Relaxed structures: P-3m1 Ni2In3(10-10) on P-31m BaSb2O6(10-12)

5 cells of Ni2In3(10-10) on 2 of BaSb2O6(10-12), with [0001] along [1-210]; the film is strained by +0.9% and −0.8% in the plane and +0.2% along its normal. The learned potential PET-MAD placed the film on the substrate, for up to three pairs of terminations. DFT then relaxed up to 6 Å on each side of the interface, with the rest of the substrate held and the rest of the film rigid, and the same atoms of each slab alone.

The interface (16 Ba, 60 In, 40 Ni, 96 O and 32 Sb atoms), relaxed in r2SCAN+rVV10:
244
Lattice="5.3134 0 0 0 21.7122 0 0 0 48" pbc="T T F"
O 3.589 7.866 6.62
O 3.589 18.722 6.62
O 2.026 0.107 6.854
O 2.026 10.963 6.854
Sb 2.525 9.164 7.404
Sb 2.525 20.02 7.404
O 4.271 1.929 7.648
O 4.271 12.785 7.648
Ba 2.63 5.605 7.899
Ba 2.63 16.461 7.899
O 1.647 2.902 8.217
O 1.196 8.096 8.17
O 1.647 13.758 8.217
O 1.196 18.952 8.17
Sb 2.659 1.177 8.482
Sb 2.659 12.033 8.482
O 3.315 10.125 8.913
O 3.315 20.981 8.913
O 4.701 4.423 9.176
O 4.701 15.279 9.176
Sb 5.296 2.485 9.254
Sb 5.296 13.341 9.254
O 1.019 0.794 9.556
O 1.019 11.65 9.556
O 3.656 1.75 10.14
O 3.656 12.607 10.14
O 1.655 5.806 10.21
O 1.655 16.662 10.21
Ba 0.086 9.241 10.259
Ba 0.086 20.097 10.259
O 4.281 6.736 10.738
O 4.281 17.592 10.738
Sb 5.306 5.031 11
Sb 5.306 15.887 11
O 0.608 3.155 11.063
O 0.608 14.011 11.063
O 2.041 8.22 11.712
O 2.041 19.076 11.712
Sb 2.66 6.333 11.847
Sb 2.66 17.189 11.847
O 3.678 4.64 12.095
O 3.678 15.496 12.095
Ba 2.657 2.208 12.648
O 4.292 9.729 12.636
Ba 2.657 13.064 12.648
O 4.292 20.586 12.636
O 1.021 5.542 12.66
O 1.021 16.398 12.66
O 1.636 10.632 13.201
O 1.636 21.488 13.201
Sb 2.657 8.936 13.462
Sb 2.657 19.792 13.462
O 3.271 7.041 13.598
O 3.271 17.898 13.598
O 4.699 1.275 14.139
O 4.699 12.131 14.139
Sb 0 10.236 14.275
Sb 0 21.093 14.275
O 1.021 8.541 14.536
O 1.021 19.397 14.536
O 1.636 2.774 15.077
Ba 0 6.109 15.089
O 3.678 9.443 15.101
O 1.636 13.63 15.077
Ba 0 16.965 15.089
O 3.678 20.299 15.101
O 4.292 3.677 15.642
O 4.292 14.533 15.642
Sb 0 1.981 15.903
Sb 0 12.837 15.903
O 0.615 0.086 16.039
O 0.615 10.942 16.039
O 2.042 5.176 16.58
O 2.042 16.032 16.58
Sb 2.657 3.281 16.716
Sb 2.657 14.137 16.716
O 3.678 1.585 16.977
O 3.678 12.441 16.977
O 1.021 2.488 17.542
O 4.292 6.675 17.518
Ba 2.657 10.01 17.53
O 1.021 13.344 17.542
O 4.292 17.531 17.518
Ba 2.657 20.866 17.53
O 1.636 7.578 18.082
O 1.636 18.434 18.082
Sb 2.657 5.882 18.343
Sb 2.657 16.738 18.343
O 3.271 3.987 18.48
O 3.271 14.843 18.48
O 4.699 9.077 19.02
O 4.699 19.933 19.02
Sb 0 7.182 19.157
Sb 0 18.038 19.157
O 1.021 5.486 19.418
O 1.021 16.342 19.418
Ba 0 3.054 19.971
O 3.678 6.389 19.983
O 1.636 10.576 19.959
Ba 0 13.911 19.971
O 3.678 17.245 19.983
O 1.636 21.432 19.959
O 4.312 0.631 20.501
O 4.323 11.459 20.514
Sb 0.015 9.758 20.764
Sb 0.005 20.636 20.772
O 0.647 7.889 20.905
O 0.619 18.746 20.932
O 2.093 2.18 21.386
O 2.103 12.971 21.439
Sb 2.668 0.27 21.559
Sb 2.684 11.067 21.565
O 3.681 20.291 21.85
O 3.719 9.382 21.874
O 4.268 3.724 22.434
O 1.083 10.203 22.394
O 1.041 21.181 22.393
O 4.333 14.402 22.54
Ba 2.729 17.851 22.555
Ba 2.437 7.161 22.726
O 1.602 4.633 22.99
Sb 2.61 2.915 23.163
Sb 2.661 13.616 23.247
O 1.662 15.318 23.178
O 3.226 1.007 23.334
O 3.276 11.715 23.34
O 4.633 6.11 24.039
O 0.94 2.452 24.133
Sb 5.29 4.224 24.087
O 4.753 16.662 24.067
O 0.995 13.038 24.16
Sb 0.03 14.78 24.236
Ba 5.238 0.009 24.625
Ba 5.286 10.705 24.649
O 4.143 19.329 24.704
O 3.59 3.411 24.856
O 1.554 18.599 24.892
O 3.612 13.984 24.975
O 1.215 7.93 25.197
Sb 5.194 17.899 25.523
O 3.865 8.75 25.578
Sb 4.909 7.094 25.837
O 0.752 4.642 25.861
O 0.715 15.015 26.056
In 2.765 19.421 26.422
In 2.667 4.244 26.711
In 2.242 9.035 27.074
In 2.562 13.986 27.095
In 2.231 0.767 27.459
Ni 4.864 5.263 27.458
Ni 5.137 14.019 27.508
Ni 4.892 9.312 27.576
Ni 4.872 0.709 27.697
Ni 4.54 18.067 27.752
In 0.779 11.59 28.245
Ni 3.457 11.691 28.47
In 0.572 2.976 28.631
In 0.865 16.242 28.587
In 0.6 20.171 28.64
Ni 3.296 2.856 28.705
Ni 3.515 7.291 28.69
Ni 3.486 15.9 28.723
Ni 3.313 20.274 28.69
In 0.848 7.106 28.808
In 3.995 5.08 29.903
In 4.106 9.508 29.921
In 4.234 13.734 29.906
In 4.023 0.733 30.025
In 3.883 18.108 30.051
In 2.163 11.629 31.013
In 2.15 2.931 31.177
Ni 4.779 2.937 31.214
Ni 4.867 7.264 31.189
In 2.204 15.884 31.218
Ni 4.85 15.941 31.204
In 2.144 20.314 31.189
Ni 4.791 20.28 31.23
In 2.251 7.29 31.273
Ni 4.809 11.61 31.256
In 0.628 0.75 32.461
Ni 3.308 0.756 32.452
In 0.628 5.093 32.461
Ni 3.308 5.098 32.452
In 0.628 9.435 32.461
Ni 3.308 9.441 32.452
In 0.628 13.777 32.461
Ni 3.308 13.783 32.452
In 0.628 18.12 32.461
Ni 3.308 18.125 32.452
In 4.066 2.92 33.722
In 4.066 7.262 33.722
In 4.066 11.604 33.722
In 4.066 15.947 33.722
In 4.066 20.289 33.722
Ni 4.823 0.744 34.991
In 2.191 0.75 34.982
In 2.191 5.093 34.982
Ni 4.823 5.086 34.991
In 2.191 9.435 34.982
Ni 4.823 9.429 34.991
In 2.191 13.778 34.982
Ni 4.823 13.771 34.991
In 2.191 18.12 34.982
Ni 4.823 18.114 34.991
In 0.619 2.92 36.23
Ni 3.302 2.921 36.227
In 0.619 7.262 36.23
Ni 3.302 7.263 36.227
In 0.619 11.604 36.23
Ni 3.302 11.606 36.227
In 0.619 15.947 36.23
Ni 3.302 15.948 36.227
In 0.619 20.289 36.23
Ni 3.302 20.291 36.227
In 4.099 0.75 37.513
In 4.099 5.092 37.513
In 4.099 9.434 37.513
In 4.099 13.777 37.513
In 4.099 18.119 37.513
In 2.159 2.922 38.708
In 2.159 7.264 38.708
In 2.159 11.607 38.708
In 2.159 15.949 38.708
In 2.159 20.291 38.708
Ni 4.814 2.922 38.78
Ni 4.814 7.264 38.78
Ni 4.814 11.607 38.78
Ni 4.814 15.949 38.78
Ni 4.814 20.292 38.78
Ni 3.335 0.751 40.022
Ni 3.335 5.094 40.022
Ni 3.335 9.436 40.022
Ni 3.335 13.779 40.022
Ni 3.335 18.121 40.022
In 0.658 0.751 40.138
In 0.658 5.093 40.138
In 0.658 9.436 40.138
In 0.658 13.778 40.138
In 0.658 18.12 40.138
In 3.775 2.922 41.319
In 3.775 7.265 41.319
In 3.775 11.607 41.319
In 3.775 15.95 41.319
In 3.775 20.292 41.319

The strained slab of P-3m1 Ni2In3(10-10) alone (60 In and 40 Ni atoms), relaxed in r2SCAN+rVV10:
100
Lattice="5.3134 0 0 0 21.7122 0 0 0 28" pbc="T T F"
In 2.297 0.786 7.062
In 2.297 5.132 7.063
In 2.299 9.473 7.059
In 2.3 13.815 7.059
In 2.299 18.156 7.061
Ni 4.879 0.785 7.273
Ni 4.879 5.133 7.274
Ni 4.88 9.476 7.273
Ni 4.881 13.815 7.274
Ni 4.88 18.154 7.274
In 0.625 2.959 8.158
In 0.627 7.304 8.164
In 0.629 11.645 8.166
In 0.629 15.985 8.167
In 0.626 20.326 8.163
Ni 3.352 2.958 8.255
Ni 3.353 7.301 8.256
Ni 3.355 11.643 8.254
Ni 3.356 15.986 8.255
Ni 3.353 20.328 8.255
In 4.058 0.787 9.637
In 4.058 5.129 9.637
In 4.056 9.472 9.637
In 4.056 13.814 9.637
In 4.057 18.157 9.637
In 2.158 2.959 10.773
In 2.159 7.301 10.775
In 2.16 11.644 10.776
In 2.16 15.986 10.777
In 2.159 20.329 10.775
Ni 4.812 2.958 10.859
Ni 4.813 7.301 10.858
Ni 4.813 11.643 10.858
Ni 4.814 15.985 10.858
Ni 4.813 20.328 10.859
In 0.613 0.786 12.102
Ni 3.292 0.791 12.093
In 0.613 5.128 12.102
Ni 3.292 5.134 12.093
In 0.613 9.471 12.102
Ni 3.292 9.476 12.093
In 0.613 13.813 12.102
Ni 3.292 13.819 12.093
In 0.613 18.156 12.102
Ni 3.292 18.161 12.093
In 4.051 2.955 13.363
In 4.051 7.298 13.363
In 4.051 11.64 13.363
In 4.051 15.983 13.363
In 4.051 20.325 13.363
In 2.176 0.786 14.623
Ni 4.808 0.779 14.633
In 2.176 5.129 14.623
Ni 4.808 5.122 14.633
In 2.176 9.471 14.623
Ni 4.808 9.464 14.633
In 2.176 13.813 14.623
Ni 4.808 13.807 14.633
Ni 4.808 18.149 14.633
In 2.176 18.156 14.623
In 0.604 2.955 15.872
Ni 3.286 2.957 15.869
In 0.604 7.298 15.872
Ni 3.286 7.299 15.869
In 0.604 11.64 15.872
Ni 3.286 11.641 15.869
In 0.604 15.983 15.872
Ni 3.286 15.984 15.869
In 0.604 20.325 15.872
Ni 3.286 20.326 15.869
In 4.083 0.785 17.154
In 4.083 5.128 17.154
In 4.083 9.47 17.154
In 4.083 13.813 17.154
In 4.083 18.155 17.154
In 2.144 2.957 18.349
In 2.144 7.3 18.349
In 2.144 11.642 18.349
In 2.144 15.985 18.349
In 2.144 20.327 18.349
Ni 4.798 2.958 18.421
Ni 4.798 7.3 18.421
Ni 4.798 11.643 18.421
Ni 4.798 15.985 18.421
Ni 4.798 20.327 18.421
Ni 3.319 0.787 19.664
Ni 3.319 5.13 19.664
Ni 3.319 9.472 19.664
Ni 3.319 13.815 19.664
Ni 3.319 18.157 19.664
In 0.643 0.786 19.779
In 0.643 5.129 19.779
In 0.643 9.471 19.779
In 0.643 13.814 19.779
In 0.643 18.156 19.779
In 3.759 2.958 20.96
In 3.759 7.301 20.96
In 3.759 11.643 20.96
In 3.759 15.986 20.96
In 3.759 20.328 20.96

The interface (16 Ba, 60 In, 40 Ni, 96 O and 32 Sb atoms), relaxed in r2SCAN+rVV10:
244
Lattice="5.3134 0 0 0 21.7122 0 0 0 48" pbc="T T F"
O 3.589 7.866 6.86
O 3.589 18.722 6.86
O 2.026 0.107 7.095
O 2.026 10.963 7.095
Sb 2.525 9.164 7.644
Sb 2.525 20.02 7.644
O 4.271 1.929 7.888
O 4.271 12.785 7.888
Ba 2.63 5.605 8.139
Ba 2.63 16.461 8.139
O 1.196 8.096 8.41
O 1.196 18.952 8.41
O 1.647 2.902 8.457
O 1.647 13.758 8.457
Sb 2.659 1.177 8.723
Sb 2.659 12.033 8.723
O 3.315 10.125 9.153
O 3.315 20.981 9.153
O 4.701 4.423 9.416
O 4.701 15.279 9.416
Sb 5.296 2.485 9.494
Sb 5.296 13.341 9.494
O 1.019 0.794 9.796
O 1.019 11.65 9.796
O 3.656 1.75 10.38
O 1.655 5.806 10.45
O 3.656 12.607 10.38
O 1.655 16.662 10.45
Ba 0.086 9.241 10.499
Ba 0.086 20.097 10.499
O 4.281 6.736 10.978
O 4.281 17.592 10.978
Sb 5.306 5.031 11.24
Sb 5.306 15.887 11.24
O 0.608 3.155 11.303
O 0.608 14.011 11.303
O 2.041 8.22 11.952
O 2.041 19.076 11.952
Sb 2.66 6.333 12.087
Sb 2.66 17.189 12.087
O 3.678 4.64 12.335
O 3.678 15.496 12.335
Ba 2.657 2.208 12.888
O 1.021 5.542 12.9
O 4.292 9.729 12.876
Ba 2.657 13.064 12.888
O 1.021 16.398 12.9
O 4.292 20.586 12.876
O 1.636 10.632 13.441
O 1.636 21.488 13.441
Sb 2.657 8.936 13.702
Sb 2.657 19.792 13.702
O 3.271 7.041 13.838
O 3.271 17.898 13.838
O 4.699 1.275 14.379
O 4.699 12.131 14.379
Sb 0 10.236 14.515
Sb 0 21.093 14.515
O 1.021 8.541 14.776
O 1.021 19.397 14.776
O 1.636 2.774 15.317
Ba 0 6.109 15.329
O 3.678 9.443 15.341
O 1.636 13.63 15.317
Ba 0 16.965 15.329
O 3.678 20.299 15.341
O 4.292 3.677 15.882
O 4.292 14.533 15.882
Sb 0 1.981 16.142
Sb 0 12.837 16.142
O 0.615 0.086 16.279
O 0.615 10.942 16.279
O 2.042 5.176 16.82
O 2.042 16.032 16.82
Sb 2.657 3.281 16.956
Sb 2.657 14.137 16.956
O 3.678 1.585 17.217
O 3.678 12.441 17.217
O 1.021 2.488 17.782
O 4.292 6.675 17.758
Ba 2.657 10.01 17.77
O 1.021 13.344 17.782
O 4.292 17.531 17.758
Ba 2.657 20.866 17.77
O 1.636 7.578 18.322
O 1.636 18.434 18.322
Sb 2.657 5.882 18.583
Sb 2.657 16.738 18.583
O 3.271 3.987 18.72
O 3.271 14.843 18.72
O 4.699 9.077 19.26
O 4.699 19.933 19.26
Sb 0 7.182 19.397
Sb 0 18.038 19.397
O 1.021 5.486 19.658
O 1.021 16.342 19.658
Ba 0 3.054 20.21
O 3.678 6.389 20.222
O 1.636 10.576 20.198
Ba 0 13.911 20.21
O 3.678 17.245 20.222
O 1.636 21.432 20.198
O 4.305 0.634 20.748
O 4.321 11.456 20.743
Sb 0.012 9.758 20.998
Sb 0.004 20.636 21.017
O 0.65 7.895 21.136
O 0.61 18.742 21.178
O 2.051 2.176 21.676
O 2.116 12.958 21.687
Sb 2.665 0.287 21.816
Sb 2.681 11.048 21.794
O 3.709 9.363 22.081
O 3.689 20.311 22.128
O 1.074 10.197 22.637
O 1.038 21.19 22.639
O 4.251 3.675 22.695
O 4.405 14.325 22.815
Ba 2.826 17.769 22.77
Ba 2.374 7.21 22.988
O 1.556 4.627 23.158
O 1.719 15.253 23.427
Sb 2.58 2.942 23.454
Sb 2.719 13.562 23.491
O 3.215 1.034 23.609
O 3.311 11.671 23.552
O 4.584 6.158 24.161
Sb 5.266 4.281 24.308
O 4.737 16.541 24.373
O 0.92 2.514 24.476
O 1.082 12.965 24.468
Sb 0.111 14.709 24.519
Ba 5.256 0.016 24.847
Ba 5.165 10.557 24.896
O 1.591 18.379 25.003
O 4.264 19.22 24.984
O 3.528 3.6 25.143
O 3.71 13.854 25.238
O 3.499 8.503 25.293
O 0.849 8.119 25.702
Sb 5.267 17.763 25.838
O 0.702 4.972 25.973
Sb 4.603 7.01 25.992
O 0.934 14.967 26.278
In 2.698 19.478 26.384
In 2.525 4.478 27.016
In 2.342 8.966 27.071
In 2.564 13.536 27.094
In 2.673 0.547 27.29
Ni 3.435 6.71 28.231
Ni 3.118 11.197 28.337
In 0.519 11.286 28.368
In 0.504 15.598 28.399
In 0.56 2.434 28.456
Ni 3.221 2.582 28.619
In 0.557 19.941 28.648
In 0.762 6.816 28.73
Ni 3.15 15.546 28.722
Ni 3.213 20.011 28.699
Ni 1.846 4.651 29.647
In 4.37 9.069 29.638
Ni 1.691 13.419 29.628
In 4.251 17.73 29.646
Ni 1.767 9.039 29.66
In 4.327 13.397 29.735
Ni 1.668 17.708 29.703
Ni 1.711 0.348 29.827
In 4.447 4.641 29.752
In 4.332 0.394 29.875
In 2.447 11.234 30.925
In 2.64 6.865 30.977
In 2.441 2.527 31.054
In 2.37 15.551 31.065
In 2.442 19.875 31.087
In 0.614 9.028 32.204
Ni 3.242 9.073 32.222
Ni 3.223 13.367 32.245
In 0.553 17.736 32.212
In 0.596 0.362 32.314
Ni 3.221 0.362 32.33
In 0.644 4.727 32.261
Ni 3.276 4.698 32.257
In 0.588 13.361 32.257
Ni 3.206 17.702 32.282
Ni 1.718 2.534 33.517
In 4.352 2.528 33.525
Ni 1.718 6.876 33.517
In 4.352 6.871 33.525
Ni 1.718 11.219 33.517
In 4.352 11.213 33.525
Ni 1.718 15.561 33.517
In 4.352 15.556 33.525
Ni 1.718 19.904 33.517
In 4.352 19.898 33.525
In 2.476 0.355 34.787
In 2.476 4.698 34.787
In 2.476 9.04 34.787
In 2.476 13.383 34.787
In 2.476 17.725 34.787
In 0.602 2.529 36.046
In 0.602 6.871 36.046
In 0.602 11.213 36.046
In 0.602 15.556 36.046
In 0.602 19.898 36.046
Ni 3.233 2.522 36.056
Ni 3.233 6.864 36.056
Ni 3.233 11.207 36.056
Ni 3.233 15.549 36.056
Ni 3.233 19.892 36.056
Ni 1.702 0.357 37.287
Ni 1.702 4.7 37.287
Ni 1.702 9.042 37.287
Ni 1.702 13.385 37.287
Ni 1.702 17.727 37.287
In 4.362 0.355 37.373
In 4.362 4.698 37.373
In 4.362 9.04 37.373
In 4.362 13.383 37.373
In 4.362 17.725 37.373
In 2.479 2.528 38.519
In 2.479 6.871 38.519
In 2.479 11.213 38.519
In 2.479 15.556 38.519
In 2.479 19.898 38.519
Ni 3.192 0.357 39.883
Ni 3.192 4.699 39.883
Ni 3.192 9.041 39.883
Ni 3.192 13.384 39.883
Ni 3.192 17.726 39.883
In 0.592 0.355 39.98
In 0.592 4.698 39.98
In 0.592 9.04 39.98
In 0.592 13.383 39.98
In 0.592 17.725 39.98
Ni 1.648 2.526 40.863
Ni 1.648 6.869 40.863
Ni 1.648 11.211 40.863
Ni 1.648 15.554 40.863
Ni 1.648 19.896 40.863
In 4.23 2.528 41.105
In 4.23 6.87 41.105
In 4.23 11.213 41.105
In 4.23 15.555 41.105
In 4.23 19.898 41.105

The strained slab of P-3m1 Ni2In3(10-10) alone (60 In and 40 Ni atoms), relaxed in r2SCAN+rVV10:
100
Lattice="5.3134 0 0 0 21.7122 0 0 0 28" pbc="T T F"
In 2.805 0.374 7.058
In 2.805 4.717 7.058
In 2.807 9.059 7.057
In 2.806 13.402 7.057
In 2.807 17.744 7.057
In 0.541 2.544 8.256
Ni 3.179 2.545 8.342
In 0.542 6.887 8.255
Ni 3.18 6.888 8.342
In 0.542 11.229 8.255
Ni 3.18 11.23 8.342
In 0.542 15.572 8.255
Ni 3.18 15.573 8.342
In 0.541 19.913 8.256
Ni 3.179 19.915 8.342
Ni 1.706 0.373 9.569
Ni 1.706 4.715 9.569
Ni 1.706 9.058 9.568
Ni 1.706 13.4 9.568
Ni 1.706 17.742 9.568
In 4.359 0.373 9.678
In 4.359 4.716 9.678
In 4.359 9.058 9.678
In 4.359 13.401 9.678
In 4.359 17.742 9.678
In 2.432 2.544 10.845
In 2.432 6.886 10.845
In 2.432 11.229 10.845
In 2.431 15.571 10.845
In 2.432 19.913 10.845
In 0.592 0.373 12.133
Ni 3.211 0.372 12.14
In 0.592 4.716 12.133
Ni 3.211 4.715 12.14
In 0.592 9.058 12.133
Ni 3.211 9.057 12.14
In 0.592 13.401 12.133
Ni 3.211 13.4 12.14
In 0.592 17.743 12.133
Ni 3.211 17.742 12.14
Ni 1.7 2.548 13.371
In 4.333 2.542 13.38
Ni 1.7 6.89 13.371
In 4.333 6.885 13.38
Ni 1.7 11.233 13.371
In 4.333 11.227 13.38
Ni 1.7 15.575 13.371
In 4.333 15.57 13.38
Ni 1.7 19.918 13.371
In 4.333 19.912 13.38
In 2.458 0.369 14.641
In 2.458 4.712 14.641
In 2.458 9.054 14.641
In 2.458 13.397 14.641
In 2.458 17.739 14.641
In 0.583 2.543 15.901
Ni 3.215 2.536 15.91
In 0.583 6.885 15.901
Ni 3.215 6.878 15.91
In 0.583 11.227 15.901
Ni 3.215 11.221 15.91
In 0.583 15.57 15.901
Ni 3.215 15.563 15.91
In 0.583 19.912 15.901
Ni 3.215 19.906 15.91
Ni 1.683 0.371 17.141
Ni 1.683 4.714 17.141
Ni 1.683 9.056 17.141
Ni 1.683 13.399 17.141
Ni 1.683 17.741 17.141
In 4.343 0.369 17.228
In 4.343 4.712 17.228
In 4.343 9.054 17.228
In 4.343 13.397 17.228
In 4.343 17.739 17.228
In 2.46 2.542 18.373
In 2.46 6.885 18.373
In 2.46 11.227 18.373
In 2.46 15.57 18.373
In 2.46 19.912 18.373
Ni 3.173 0.371 19.738
Ni 3.173 4.713 19.738
Ni 3.173 9.056 19.738
Ni 3.173 13.398 19.738
Ni 3.173 17.74 19.738
In 0.574 0.369 19.834
In 0.574 4.712 19.834
In 0.574 9.054 19.834
In 0.574 13.396 19.834
In 0.574 17.739 19.834
Ni 1.629 2.541 20.718
Ni 1.629 6.883 20.718
Ni 1.629 11.225 20.718
Ni 1.629 15.568 20.718
Ni 1.629 19.91 20.718
In 4.212 2.542 20.959
In 4.212 6.884 20.959
In 4.212 11.227 20.959
In 4.212 15.569 20.959
In 4.212 19.912 20.959
